Relaxed structures: Pm-3m YPd3(110) on Pm-3m ScPt(110)

6 cells of YPd3(110) on 9 of ScPt(110), with [1-12] along [2-21]; the film is strained by −1.6% and −1.6% in the plane and +1.6% along its normal. The learned potential PET-MAD placed the film on the substrate, for up to three pairs of terminations. DFT then relaxed up to 6 Å on each side of the interface, with the rest of the substrate held and the rest of the film rigid, and the same atoms of each slab alone.

The interface (72 Pd, 45 Pt, 45 Sc and 24 Y atoms), relaxed in r2SCAN+rVV10:
186
Lattice="3.2821 9.2831 0 -13.1283 4.6415 0 0 0 34.56" pbc="T T F"
Sc -9.843 4.632 6.595
Sc -6.561 4.632 6.595
Sc -3.279 4.632 6.595
Sc 0.003 4.632 6.595
Sc -9.843 9.274 6.595
Sc -6.561 9.274 6.595
Sc -3.279 9.274 6.595
Sc 0.003 9.274 6.595
Sc -9.843 13.915 6.595
Pt -4.923 2.309 6.852
Pt -1.641 2.309 6.852
Pt -11.487 6.95 6.852
Pt -8.205 6.95 6.852
Pt -4.923 6.95 6.852
Pt -1.641 6.95 6.852
Pt 1.641 6.95 6.852
Pt -8.205 11.592 6.852
Pt -4.923 11.592 6.852
Sc -3.282 2.311 8.941
Sc 0 2.311 8.941
Pt -11.491 4.631 8.896
Pt -8.209 4.631 8.896
Pt -4.927 4.631 8.896
Pt -1.645 4.631 8.896
Pt 1.638 4.631 8.896
Sc -9.847 6.952 8.941
Sc -6.565 6.952 8.941
Sc -3.282 6.952 8.941
Sc 0 6.952 8.941
Pt -8.209 9.273 8.896
Pt -4.927 9.273 8.896
Pt -1.644 9.273 8.896
Pt 1.638 9.273 8.896
Sc -9.847 11.594 8.941
Sc -6.564 11.594 8.941
Sc -3.282 11.594 8.941
Sc 0 0 11.23
Pt -4.923 2.321 11.23
Pt -1.641 2.321 11.23
Sc -9.846 4.641 11.23
Sc -6.564 4.641 11.23
Sc -3.282 4.641 11.23
Sc 0 4.641 11.23
Pt -11.487 6.962 11.23
Pt -8.205 6.962 11.23
Pt -4.923 6.962 11.23
Pt -1.641 6.962 11.23
Pt 1.641 6.962 11.23
Sc -9.846 9.283 11.23
Sc -6.564 9.283 11.23
Sc -3.282 9.283 11.23
Sc 0 9.283 11.23
Pt -8.205 11.604 11.23
Pt -4.923 11.604 11.23
Sc -3.192 2.368 13.517
Pt -11.524 4.618 13.496
Pt -8.253 4.601 13.505
Pt -4.923 4.639 13.469
Pt -1.59 4.696 13.521
Sc -6.645 6.917 13.52
Sc -3.255 6.988 13.452
Pt -8.18 9.21 13.524
Pt -11.447 9.339 13.508
Pt 1.638 9.367 13.526
Sc -9.839 11.615 13.518
Sc -3.312 11.577 13.452
Sc 0.082 2.362 13.587
Sc -9.907 6.952 13.592
Sc 0.042 7.067 13.568
Pt -4.951 9.237 13.583
Pt -1.609 9.332 13.59
Sc -6.609 11.514 13.553
Pt -4.941 2.45 15.442
Pt -4.903 6.839 15.452
Pt -4.9 11.74 15.54
Pt -1.692 6.822 15.559
Pt -1.515 2.303 15.696
Pt 1.743 6.88 15.695
Pt -8.306 6.998 15.731
Pt -8.271 11.716 15.709
Sc -9.932 4.522 15.8
Sc 0.099 4.815 15.834
Sc -6.592 4.598 15.932
Pt -11.471 6.98 15.914
Sc -9.682 9.311 15.86
Sc 3.161 9.298 15.869
Sc -3.278 4.673 15.966
Sc -3.265 9.287 16.003
Sc -6.431 8.982 16.122
Sc -0.09 9.601 16.154
Pd -6.599 6.31 17.835
Pd -5.681 2.198 17.916
Pd -3.076 2.941 17.858
Pd -0.367 3.619 17.903
Pd -11.852 4.693 17.895
Pd -9.3 5.567 17.918
Pd -3.985 7.05 17.889
Pd -1.279 7.865 17.888
Pd 1.389 8.393 17.887
Pd -10.99 9.19 17.915
Pd -7.815 10.176 17.88
Pd -5.126 10.666 17.881
Pd -4.837 4.628 19.157
Y -9.773 11.592 19.212
Y -1.01 1.417 19.292
Y -7.54 3.83 19.282
Y -2.128 5.406 19.267
Pd 0.543 6.182 19.258
Pd -11.397 6.931 19.272
Y -8.674 7.828 19.253
Pd -5.957 8.526 19.284
Pd -0.445 10.008 19.302
Pd -6.946 12.363 19.261
Y -3.2 9.264 19.424
Pd -2.915 3.075 20.714
Pd -0.192 3.834 20.719
Pd -12.21 4.6 20.737
Pd -9.479 5.412 20.728
Pd -6.764 6.177 20.701
Pd -4.037 6.928 20.745
Pd -10.592 9.285 20.733
Pd -7.861 10.069 20.738
Pd -5.64 2.315 20.757
Pd -1.284 7.702 20.771
Pd 1.461 8.459 20.751
Pd -5.115 10.824 20.767
Pd -1.005 1.526 22.186
Pd -7.57 3.863 22.186
Y -4.839 4.626 22.183
Pd -2.106 5.383 22.183
Y 0.628 6.156 22.208
Y -11.401 6.944 22.197
Pd -8.671 7.722 22.176
Y -5.946 8.486 22.209
Pd -3.199 9.263 22.233
Y -0.452 10.042 22.216
Pd -9.761 11.583 22.176
Y -7.023 12.369 22.206
Pd -5.657 2.302 23.655
Pd -2.926 3.075 23.655
Pd -0.187 3.849 23.655
Pd -12.221 4.623 23.655
Pd -9.49 5.396 23.655
Pd -6.751 6.17 23.655
Pd -4.02 6.943 23.655
Pd -1.281 7.717 23.655
Pd 1.451 8.49 23.655
Pd -10.584 9.264 23.655
Pd -7.845 10.038 23.655
Pd -5.114 10.811 23.655
Y -1.009 1.527 25.096
Y -7.573 3.848 25.096
Y -2.103 5.396 25.096
Y -8.667 7.716 25.096
Y -3.197 9.263 25.096
Y -9.761 11.584 25.096
Pd -4.838 4.623 25.154
Pd 0.632 6.17 25.154
Pd -11.402 6.943 25.154
Pd -5.932 8.491 25.154
Pd -0.462 10.038 25.154
Pd -7.026 12.359 25.154
Pd -5.645 2.308 26.631
Pd -2.937 3.072 26.625
Pd -0.175 3.855 26.631
Pd -12.209 4.628 26.631
Pd -9.501 5.393 26.625
Pd -6.739 6.176 26.631
Pd -4.031 6.94 26.625
Pd -1.269 7.723 26.631
Pd 1.439 8.487 26.625
Pd -10.595 9.261 26.625
Pd -7.833 10.044 26.631
Pd -5.125 10.808 26.625
Pd -1.008 1.529 27.919
Pd -7.572 3.85 27.919
Pd -2.102 5.397 27.919
Pd -8.666 7.718 27.919
Pd -3.196 9.265 27.919
Pd -9.76 11.586 27.919
Y -4.835 4.627 27.985
Y 0.635 6.174 27.985
Y -11.399 6.948 27.985
Y -5.929 8.495 27.985
Y -0.459 10.042 27.985
Y -7.023 12.363 27.985

The strained slab of Pm-3m YPd3(110) alone (72 Pd and 24 Y atoms), relaxed in r2SCAN+rVV10:
96
Lattice="3.2821 9.2831 0 -13.1283 4.6415 0 0 0 23.04" pbc="T T F"
Pd -5.617 2.307 6.508
Pd -2.953 3.065 6.508
Pd -0.147 3.854 6.508
Pd -12.181 4.628 6.508
Pd -9.517 5.386 6.508
Pd -6.711 6.175 6.508
Pd -4.047 6.933 6.508
Pd -1.241 7.722 6.508
Pd 1.423 8.48 6.508
Pd -10.611 9.254 6.508
Pd -7.805 10.043 6.508
Pd -5.141 10.801 6.508
Y -1.002 1.526 7.792
Y -7.567 3.846 7.792
Pd -4.832 4.62 7.845
Y -2.097 5.394 7.792
Pd 0.638 6.168 7.845
Pd -11.396 6.941 7.845
Y -8.661 7.714 7.792
Pd -5.926 8.488 7.845
Y -3.191 9.262 7.792
Pd -0.456 10.036 7.845
Y -9.755 11.582 7.792
Pd -7.02 12.356 7.845
Pd -5.656 2.299 9.305
Pd -2.913 3.074 9.305
Pd -0.186 3.846 9.305
Pd -12.22 4.62 9.305
Pd -9.477 5.395 9.305
Pd -6.75 6.167 9.305
Pd -4.007 6.942 9.305
Pd -1.28 7.714 9.305
Pd 1.463 8.489 9.305
Pd -10.571 9.262 9.305
Pd -7.844 10.035 9.305
Pd -5.101 10.81 9.305
Pd -1.003 1.526 10.749
Pd -7.567 3.847 10.749
Y -4.832 4.62 10.728
Pd -2.097 5.394 10.749
Y 0.638 6.167 10.728
Y -11.396 6.941 10.728
Pd -8.661 7.715 10.749
Y -5.926 8.488 10.728
Pd -3.191 9.262 10.749
Y -0.456 10.035 10.728
Pd -9.755 11.582 10.749
Y -7.02 12.356 10.728
Pd -5.651 2.299 12.199
Pd -2.919 3.072 12.199
Pd -0.181 3.847 12.199
Pd -12.215 4.62 12.199
Pd -9.484 5.393 12.199
Pd -6.745 6.167 12.199
Pd -4.013 6.94 12.199
Pd -1.275 7.715 12.199
Pd 1.457 8.488 12.199
Pd -10.578 9.261 12.199
Pd -7.839 10.035 12.199
Pd -5.108 10.808 12.199
Y -1.003 1.525 13.64
Y -7.567 3.846 13.64
Y -2.097 5.393 13.64
Y -8.661 7.714 13.64
Y -3.191 9.261 13.64
Y -9.755 11.582 13.64
Pd -4.832 4.62 13.698
Pd 0.638 6.167 13.698
Pd -11.396 6.941 13.698
Pd -5.926 8.488 13.698
Pd -0.456 10.035 13.698
Pd -7.02 12.356 13.698
Pd -5.639 2.305 15.174
Pd -2.93 3.069 15.169
Pd -0.169 3.852 15.174
Pd -12.203 4.626 15.174
Pd -9.495 5.39 15.169
Pd -6.733 6.173 15.174
Pd -4.024 6.937 15.169
Pd -1.263 7.72 15.174
Pd 1.446 8.484 15.169
Pd -10.589 9.258 15.169
Pd -7.827 10.041 15.174
Pd -5.119 10.805 15.169
Pd -1.002 1.526 16.462
Pd -7.566 3.847 16.462
Y -4.829 4.624 16.529
Pd -2.096 5.394 16.462
Y 0.642 6.172 16.529
Y -11.393 6.945 16.529
Pd -8.66 7.715 16.462
Y -5.923 8.492 16.529
Pd -3.19 9.262 16.462
Y -0.452 10.04 16.529
Pd -9.754 11.583 16.462
Y -7.017 12.36 16.529

The interface (72 Pd, 45 Pt, 45 Sc and 24 Y atoms), relaxed in r2SCAN+rVV10:
186
Lattice="3.2821 9.2831 0 -13.1283 4.6415 0 0 0 35.84" pbc="T T F"
Sc -9.843 4.632 6.827
Sc -6.561 4.632 6.827
Sc -3.279 4.632 6.827
Sc 0.003 4.632 6.827
Sc -9.843 9.274 6.827
Sc -6.561 9.274 6.827
Sc -3.279 9.274 6.827
Sc 0.003 9.274 6.827
Sc -9.843 13.915 6.827
Pt -4.923 2.309 7.084
Pt -1.641 2.309 7.084
Pt -11.487 6.95 7.084
Pt -8.205 6.95 7.084
Pt -4.923 6.95 7.084
Pt -1.641 6.95 7.084
Pt 1.641 6.95 7.084
Pt -8.205 11.592 7.084
Pt -4.923 11.592 7.084
Pt -11.491 4.631 9.128
Pt -8.209 4.631 9.128
Pt -4.927 4.631 9.128
Pt -1.645 4.631 9.128
Pt 1.638 4.631 9.128
Pt -8.209 9.273 9.128
Pt -4.927 9.273 9.128
Pt -1.644 9.273 9.128
Pt 1.638 9.273 9.128
Sc -3.282 2.311 9.173
Sc 0 2.311 9.173
Sc -9.847 6.952 9.173
Sc -6.565 6.952 9.173
Sc -3.282 6.952 9.173
Sc 0 6.952 9.173
Sc -9.847 11.594 9.173
Sc -6.564 11.594 9.173
Sc -3.282 11.594 9.173
Sc 0 0 11.462
Pt -4.923 2.321 11.462
Pt -1.641 2.321 11.462
Sc -9.846 4.641 11.462
Sc -6.564 4.641 11.462
Sc -3.282 4.641 11.462
Sc 0 4.641 11.462
Pt -11.487 6.962 11.462
Pt -8.205 6.962 11.462
Pt -4.923 6.962 11.462
Pt -1.641 6.962 11.462
Pt 1.641 6.962 11.462
Sc -9.846 9.283 11.462
Sc -6.564 9.283 11.462
Sc -3.282 9.283 11.462
Sc 0 9.283 11.462
Pt -8.205 11.604 11.462
Pt -4.923 11.604 11.462
Pt 1.606 4.714 13.609
Sc -9.897 11.742 13.647
Sc -0.058 2.308 13.711
Pt -11.473 4.744 13.65
Sc -9.739 7.016 13.654
Sc -6.528 2.341 13.77
Sc -3.348 2.333 13.766
Pt -8.083 4.686 13.801
Pt -4.975 4.713 13.791
Pt -1.737 4.662 13.752
Sc -3.3 7.002 13.773
Sc 0.006 7.003 13.83
Pt -8.093 9.387 13.816
Pt 1.577 9.379 13.806
Sc -6.451 11.633 13.806
Sc -6.563 7.073 13.886
Pt -4.908 9.329 13.863
Pt -1.651 9.28 13.862
Pt -11.369 7.259 15.586
Pt -8.284 11.948 15.604
Pt -1.656 6.961 15.916
Pt 1.792 7.446 15.947
Sc -9.94 9.499 15.877
Pt -1.827 2.304 15.954
Pt -4.946 2.414 15.954
Sc -0.083 4.436 16.009
Sc -9.83 4.721 15.964
Pt -8.357 7.064 16.035
Pt -4.872 7.104 16.025
Pt -4.679 11.574 16.023
Sc -3.368 4.669 16.116
Sc -6.558 4.821 16.235
Sc -3.203 9.254 16.188
Sc -0.069 9.313 16.329
Sc 0.087 0.337 16.392
Sc -6.669 9.394 16.42
Pd 1.165 5.684 17.819
Pd -6.657 11.979 17.799
Pd -11.046 6.222 17.888
Pd -9.225 11.034 17.857
Pd -1.542 5.183 17.971
Pd -5.594 3.742 18.31
Pd -6.643 7.011 18.251
Pd -1.726 10.341 18.374
Pd -0.934 7.75 18.536
Y -2.535 2.576 18.904
Y -3.859 6.513 18.935
Pd 0.254 3.348 18.998
Y -4.517 10.553 19.039
Y -8.69 5.014 19.085
Y 1.881 8.028 19.137
Y -10.005 8.626 19.109
Pd -7.261 9.562 19.08
Pd -8.517 13.378 19.155
Pd -0.557 1.077 20.45
Pd -2.726 8.783 20.432
Pd 1.108 5.647 20.539
Pd -5.42 8.104 20.529
Pd -0.002 9.581 20.476
Pd -6.487 11.933 20.542
Pd -7.032 3.401 20.617
Pd -4.307 4.175 20.598
Pd -1.682 4.886 20.57
Pd -10.874 6.413 20.564
Pd -8.117 7.265 20.595
Pd -9.305 11.059 20.577
Pd -2.443 2.565 21.928
Pd -3.531 6.513 21.92
Y -0.808 7.233 21.924
Y 0.284 3.356 21.981
Pd -8.978 4.929 21.97
Y -6.234 5.731 21.999
Pd 1.912 8.022 21.965
Pd -10.098 8.766 21.982
Y -7.351 9.603 22.037
Pd -4.596 10.345 21.954
Y -1.873 11.082 21.975
Y -8.475 13.423 22.018
Pd -0.525 1.055 23.438
Pd -7.089 3.375 23.438
Pd -4.354 4.149 23.438
Pd -1.619 4.923 23.438
Pd 1.116 5.696 23.438
Pd -10.918 6.47 23.438
Pd -8.183 7.243 23.438
Pd -5.448 8.017 23.438
Pd -2.713 8.79 23.438
Pd 0.022 9.564 23.438
Pd -9.277 11.111 23.438
Pd -6.542 11.885 23.438
Pd -5.16 1.833 24.931
Y -2.433 2.603 24.869
Pd 0.31 3.38 24.931
Pd -11.724 4.154 24.931
Y -8.997 4.923 24.869
Pd -6.254 5.701 24.931
Y -3.527 6.471 24.869
Pd -0.784 7.248 24.931
Y 1.943 8.018 24.869
Y -10.091 8.791 24.869
Pd -7.348 9.569 24.931
Y -4.621 10.339 24.869
Pd -0.501 1.063 26.34
Pd -7.065 3.384 26.34
Pd -1.595 4.931 26.34
Pd -8.159 7.252 26.34
Pd -2.689 8.799 26.34
Pd -9.253 11.12 26.34
Pd -4.382 4.142 26.369
Pd 1.088 5.689 26.369
Pd -10.947 6.463 26.369
Pd -5.476 8.01 26.369
Pd -0.006 9.557 26.369
Pd -6.57 11.878 26.369
Pd -2.494 2.588 27.669
Pd -9.058 4.908 27.669
Pd -3.588 6.456 27.669
Pd 1.882 8.003 27.669
Pd -10.152 8.776 27.669
Pd -4.682 10.323 27.669
Y 0.291 3.373 27.929
Y -6.274 5.694 27.929
Y -0.803 7.241 27.929
Y -7.368 9.562 27.929
Y -1.898 11.109 27.929
Y -8.462 13.43 27.929
Pd -0.859 0.961 29.044
Pd -7.423 3.282 29.044
Pd -1.953 4.829 29.044
Pd -8.517 7.15 29.044
Pd -3.047 8.697 29.044
Pd -9.611 11.018 29.044

The strained slab of Pm-3m YPd3(110) alone (72 Pd and 24 Y atoms), relaxed in r2SCAN+rVV10:
96
Lattice="3.2821 9.2831 0 -13.1283 4.6415 0 0 0 25.6" pbc="T T F"
Pd -1.532 4.981 7.195
Pd 1.132 5.684 7.172
Pd -11.085 6.345 7.242
Pd -9.25 11.091 7.161
Pd -6.601 11.891 7.204
Pd -5.838 4.346 7.871
Pd -6.598 6.923 7.919
Y -2.459 2.639 8.433
Y -8.799 4.974 8.377
Y -3.694 6.356 8.428
Y 1.955 8.016 8.444
Y -10.027 8.704 8.364
Y -4.581 10.373 8.407
Pd 0.285 3.358 8.503
Pd -0.833 7.274 8.516
Pd -7.292 9.535 8.482
Pd -1.858 11.052 8.542
Pd -8.425 13.393 8.557
Pd -0.518 1.053 9.849
Pd -2.715 8.753 9.844
Pd -1.633 4.916 9.915
Pd 1.142 5.682 9.916
Pd -10.889 6.437 9.928
Pd 0.053 9.557 9.864
Pd -9.267 11.081 9.92
Pd -6.481 11.887 9.919
Pd -7.084 3.311 9.971
Pd -4.292 4.095 10
Pd -8.213 7.266 9.997
Pd -5.386 8.08 9.958
Pd -2.406 2.565 11.339
Pd -8.972 4.904 11.339
Y -6.254 5.691 11.294
Pd -3.529 6.464 11.338
Pd 1.953 8.014 11.341
Y 0.309 3.362 11.377
Y -0.779 7.225 11.373
Pd -10.1 8.789 11.351
Y -7.353 9.585 11.399
Pd -4.6 10.321 11.352
Y -1.869 11.056 11.416
Y -8.443 13.415 11.39
Pd -0.511 1.038 12.828
Pd -7.075 3.359 12.828
Pd -4.34 4.133 12.828
Pd -1.605 4.906 12.828
Pd 1.131 5.68 12.828
Pd -10.904 6.454 12.828
Pd -8.169 7.227 12.828
Pd -5.434 8.001 12.828
Pd -2.699 8.774 12.828
Pd 0.036 9.548 12.828
Pd -9.263 11.095 12.828
Pd -6.528 11.869 12.828
Y -2.418 2.587 14.259
Pd 0.325 3.364 14.321
Y -8.983 4.907 14.259
Pd -6.239 5.685 14.321
Y -3.512 6.454 14.259
Pd -0.769 7.232 14.321
Y 1.958 8.002 14.259
Y -10.077 8.775 14.259
Pd -7.333 9.553 14.321
Y -4.607 10.322 14.259
Pd -1.863 11.1 14.321
Pd -8.427 13.421 14.321
Pd -0.486 1.047 15.73
Pd -7.05 3.368 15.73
Pd -1.58 4.915 15.73
Pd -8.145 7.236 15.73
Pd -2.674 8.783 15.73
Pd -9.239 11.104 15.73
Pd -4.368 4.126 15.759
Pd 1.102 5.673 15.759
Pd -10.932 6.447 15.759
Pd -5.462 7.994 15.759
Pd 0.008 9.541 15.759
Pd -6.556 11.862 15.759
Pd -2.479 2.571 17.059
Pd -9.043 4.892 17.059
Pd -3.573 6.439 17.059
Pd 1.897 7.986 17.059
Pd -10.137 8.76 17.059
Pd -4.667 10.307 17.059
Y 0.305 3.357 17.319
Y -6.259 5.678 17.319
Y -0.789 7.225 17.319
Y -7.353 9.546 17.319
Y -1.883 11.093 17.319
Y -8.447 13.414 17.319
Pd -0.845 0.945 18.434
Pd -7.409 3.266 18.434
Pd -1.939 4.813 18.434
Pd -8.503 7.134 18.434
Pd -3.033 8.681 18.434
Pd -9.597 11.002 18.434

The interface (72 Pd, 45 Pt, 45 Sc and 24 Y atoms), relaxed in r2SCAN+rVV10:
186
Lattice="3.2821 9.2831 0 -13.1283 4.6415 0 0 0 35.84" pbc="T T F"
Sc -9.843 4.632 7.051
Sc -6.561 4.632 7.051
Sc -3.279 4.632 7.051
Sc 0.003 4.632 7.051
Sc -9.843 9.274 7.051
Sc -6.561 9.274 7.051
Sc -3.279 9.274 7.051
Sc 0.003 9.274 7.051
Sc -9.843 13.915 7.051
Pt -4.923 2.309 7.308
Pt -1.641 2.309 7.308
Pt -11.487 6.95 7.308
Pt -8.205 6.95 7.308
Pt -4.923 6.95 7.308
Pt -1.641 6.95 7.308
Pt 1.641 6.95 7.308
Pt -8.205 11.592 7.308
Pt -4.923 11.592 7.308
Sc -3.282 2.311 9.397
Sc 0 2.311 9.397
Pt -11.491 4.631 9.352
Pt -8.209 4.631 9.352
Pt -4.927 4.631 9.352
Pt -1.645 4.631 9.352
Pt 1.638 4.631 9.352
Sc -9.847 6.952 9.397
Sc -6.565 6.952 9.397
Sc -3.282 6.952 9.397
Sc 0 6.952 9.397
Pt -8.209 9.273 9.352
Pt -4.927 9.273 9.352
Pt -1.644 9.273 9.352
Pt 1.638 9.273 9.352
Sc -9.847 11.594 9.397
Sc -6.564 11.594 9.397
Sc -3.282 11.594 9.397
Sc 0 0 11.686
Pt -4.923 2.321 11.686
Pt -1.641 2.321 11.686
Sc -9.846 4.641 11.686
Sc -6.564 4.641 11.686
Sc -3.282 4.641 11.686
Sc 0 4.641 11.686
Pt -11.487 6.962 11.686
Pt -8.205 6.962 11.686
Pt -4.923 6.962 11.686
Pt -1.641 6.962 11.686
Pt 1.641 6.962 11.686
Sc -9.846 9.283 11.686
Sc -6.564 9.283 11.686
Sc -3.282 9.283 11.686
Sc 0 9.283 11.686
Pt -8.205 11.604 11.686
Pt -4.923 11.604 11.686
Pt -11.411 9.353 13.729
Sc -6.533 2.352 13.91
Sc -3.269 2.389 13.914
Pt -8.148 4.585 13.949
Pt -1.671 4.707 13.927
Sc -3.302 7.017 13.915
Pt -4.978 9.298 13.947
Pt -1.622 9.303 13.937
Sc -6.586 11.57 13.896
Pt -11.502 4.58 14.041
Pt -4.994 4.748 13.97
Sc -9.805 6.797 14.001
Sc -6.62 6.985 14
Sc 0.035 6.951 14.036
Pt -8.234 9.329 13.982
Pt 1.705 9.407 13.97
Sc 0.135 2.539 14.185
Sc -9.848 11.686 14.29
Pt -4.933 2.677 16.018
Sc -10.211 9.035 15.989
Pt -4.91 11.576 16.006
Pt -1.785 2.515 16.105
Pt -1.738 7.046 16.11
Pt -4.951 7.101 16.11
Sc -3.325 4.834 16.188
Pt -8.138 7.047 16.194
Sc -3.285 9.35 16.217
Sc -0.163 9.516 16.325
Sc -0.148 0.353 16.355
Pt -10.941 6.332 16.378
Pt 1.214 7.187 16.383
Sc -6.65 4.636 16.542
Sc -6.732 9.307 16.466
Sc -7.183 12.858 16.612
Pt -9.35 11.467 17.196
Sc -0.348 5.331 17.721
Pd 0.421 2.857 18.067
Pd -1.875 10.541 18.221
Pd -6.462 6.509 18.506
Pd -11.903 4.712 18.679
Y -9.155 5.737 18.724
Y -3.685 7.082 18.742
Pd -0.955 7.914 18.665
Pd -7.486 10.176 18.738
Y -2.7 2.864 18.775
Y -4.696 11.067 18.825
Y 1.781 8.387 18.947
Y -10.297 9.287 18.991
Pd -4.545 4.703 19.977
Pd -7.237 4.085 20.076
Pd -1.833 5.385 20.052
Pd -6.672 12.538 20.1
Pd -0.711 1.518 20.23
Pd 0.888 6.181 20.248
Pd -8.294 7.856 20.241
Pd -5.594 8.658 20.165
Pd -9.393 11.65 20.217
Pd -11.108 6.974 20.259
Pd -2.92 9.302 20.31
Pd -0.136 10.021 20.316
Y -5.355 2.424 21.621
Pd -2.643 3.15 21.603
Y 0.085 3.88 21.64
Pd -9.154 5.494 21.635
Pd -3.705 6.965 21.624
Pd -4.776 10.969 21.64
Y -11.885 4.67 21.735
Y -6.405 6.264 21.655
Y -0.999 7.735 21.726
Pd 1.776 8.514 21.725
Pd -10.271 9.338 21.693
Y -7.482 10.158 21.721
Pd -0.711 1.599 23.11
Pd -7.246 3.944 23.101
Pd -4.516 4.689 23.094
Pd -1.797 5.433 23.098
Pd 0.938 6.208 23.139
Pd -11.085 7.018 23.119
Pd -8.34 7.797 23.122
Pd -5.587 8.572 23.094
Pd -2.886 9.349 23.117
Pd -0.159 10.12 23.125
Pd -9.441 11.644 23.134
Pd -6.681 12.452 23.117
Pd -5.341 2.374 24.564
Y -2.605 3.146 24.609
Pd 0.129 3.921 24.564
Pd -11.905 4.695 24.564
Y -9.169 5.467 24.609
Pd -6.435 6.242 24.564
Y -3.699 7.014 24.609
Pd -0.964 7.789 24.564
Y 1.771 8.561 24.609
Y -10.263 9.335 24.609
Pd -7.529 10.11 24.564
Y -4.793 10.882 24.609
Pd -0.678 1.605 26.013
Pd -7.242 3.926 26.013
Pd -4.529 4.692 26.014
Pd -1.772 5.473 26.013
Pd 0.941 6.24 26.014
Pd -11.094 7.013 26.014
Pd -8.336 7.794 26.013
Pd -5.624 8.56 26.014
Pd -2.866 9.341 26.013
Pd -0.153 10.108 26.014
Pd -9.43 11.662 26.013
Pd -6.718 12.428 26.014
Y -5.338 2.373 27.524
Pd -2.603 3.149 27.47
Y 0.132 3.921 27.524
Y -11.902 4.694 27.524
Pd -9.168 5.47 27.47
Y -6.432 6.241 27.524
Pd -3.698 7.017 27.47
Y -0.962 7.789 27.524
Pd 1.773 8.564 27.47
Pd -10.262 9.337 27.47
Y -7.526 10.109 27.524
Pd -4.792 10.885 27.47
Pd -0.731 1.589 28.819
Pd -7.296 3.91 28.819
Pd -4.479 4.705 28.822
Pd -1.825 5.457 28.819
Pd 0.991 6.252 28.822
Pd -11.043 7.025 28.822
Pd -8.389 7.778 28.819
Pd -5.573 8.572 28.822
Pd -2.919 9.325 28.819
Pd -0.103 10.12 28.822
Pd -9.484 11.646 28.819
Pd -6.667 12.44 28.822

The strained slab of Pm-3m YPd3(110) alone (72 Pd and 24 Y atoms), relaxed in r2SCAN+rVV10:
96
Lattice="3.2821 9.2831 0 -13.1283 4.6415 0 0 0 23.04" pbc="T T F"
Y -2.606 3.136 6.537
Y -9.17 5.457 6.537
Y -3.7 7.004 6.537
Y 1.77 8.551 6.537
Y -10.264 9.325 6.537
Y -4.794 10.872 6.537
Pd -5.341 2.361 6.559
Pd 0.129 3.909 6.559
Pd -11.906 4.682 6.559
Pd -6.435 6.229 6.559
Pd -0.965 7.777 6.559
Pd -7.53 10.097 6.559
Pd -4.518 4.684 7.849
Pd 0.953 6.231 7.849
Pd -11.082 7.004 7.849
Pd -5.612 8.552 7.849
Pd -0.142 10.099 7.849
Pd -6.706 12.419 7.849
Pd -0.695 1.587 7.85
Pd -7.259 3.908 7.85
Pd -1.789 5.455 7.85
Pd -8.353 7.775 7.85
Pd -2.883 9.323 7.85
Pd -9.447 11.643 7.85
Pd -2.607 3.135 9.338
Pd -9.171 5.456 9.338
Pd -3.701 7.003 9.338
Pd 1.769 8.55 9.338
Pd -10.265 9.324 9.338
Pd -4.795 10.871 9.338
Y -5.341 2.361 9.401
Y 0.129 3.908 9.401
Y -11.905 4.682 9.401
Y -6.435 6.229 9.401
Y -0.965 7.776 9.401
Y -7.529 10.097 9.401
Pd -0.699 1.585 10.821
Pd -7.263 3.906 10.821
Pd -4.515 4.684 10.822
Pd -1.793 5.453 10.821
Pd 0.955 6.231 10.822
Pd -11.079 7.004 10.822
Pd -8.357 7.774 10.821
Pd -5.609 8.552 10.822
Pd -2.887 9.321 10.821
Pd -0.139 10.099 10.822
Pd -9.451 11.642 10.821
Pd -6.703 12.419 10.822
Pd -5.343 2.361 12.27
Y -2.607 3.133 12.314
Pd 0.127 3.908 12.27
Pd -11.907 4.682 12.27
Y -9.172 5.454 12.314
Pd -6.437 6.229 12.27
Y -3.702 7.001 12.314
Pd -0.967 7.776 12.27
Y 1.769 8.548 12.314
Y -10.266 9.322 12.314
Pd -7.531 10.097 12.27
Y -4.795 10.869 12.314
Pd -0.681 1.592 13.718
Pd -7.245 3.913 13.718
Pd -4.532 4.68 13.719
Pd -1.774 5.46 13.718
Pd 0.938 6.227 13.719
Pd -11.096 7 13.719
Pd -8.339 7.781 13.718
Pd -5.626 8.547 13.719
Pd -2.869 9.328 13.718
Pd -0.156 10.095 13.719
Pd -9.433 11.649 13.718
Pd -6.72 12.415 13.719
Y -5.341 2.361 15.229
Pd -2.606 3.136 15.175
Y 0.13 3.908 15.229
Y -11.905 4.681 15.229
Pd -9.17 5.457 15.175
Y -6.435 6.229 15.229
Pd -3.7 7.004 15.175
Y -0.964 7.776 15.229
Pd 1.77 8.551 15.175
Pd -10.264 9.325 15.175
Y -7.529 10.096 15.229
Pd -4.794 10.872 15.175
Pd -0.734 1.576 16.524
Pd -7.298 3.897 16.524
Pd -4.481 4.692 16.527
Pd -1.828 5.444 16.524
Pd 0.989 6.239 16.527
Pd -11.046 7.012 16.527
Pd -8.392 7.765 16.524
Pd -5.576 8.56 16.527
Pd -2.922 9.312 16.524
Pd -0.105 10.107 16.527
Pd -9.486 11.633 16.524
Pd -6.67 12.428 16.527
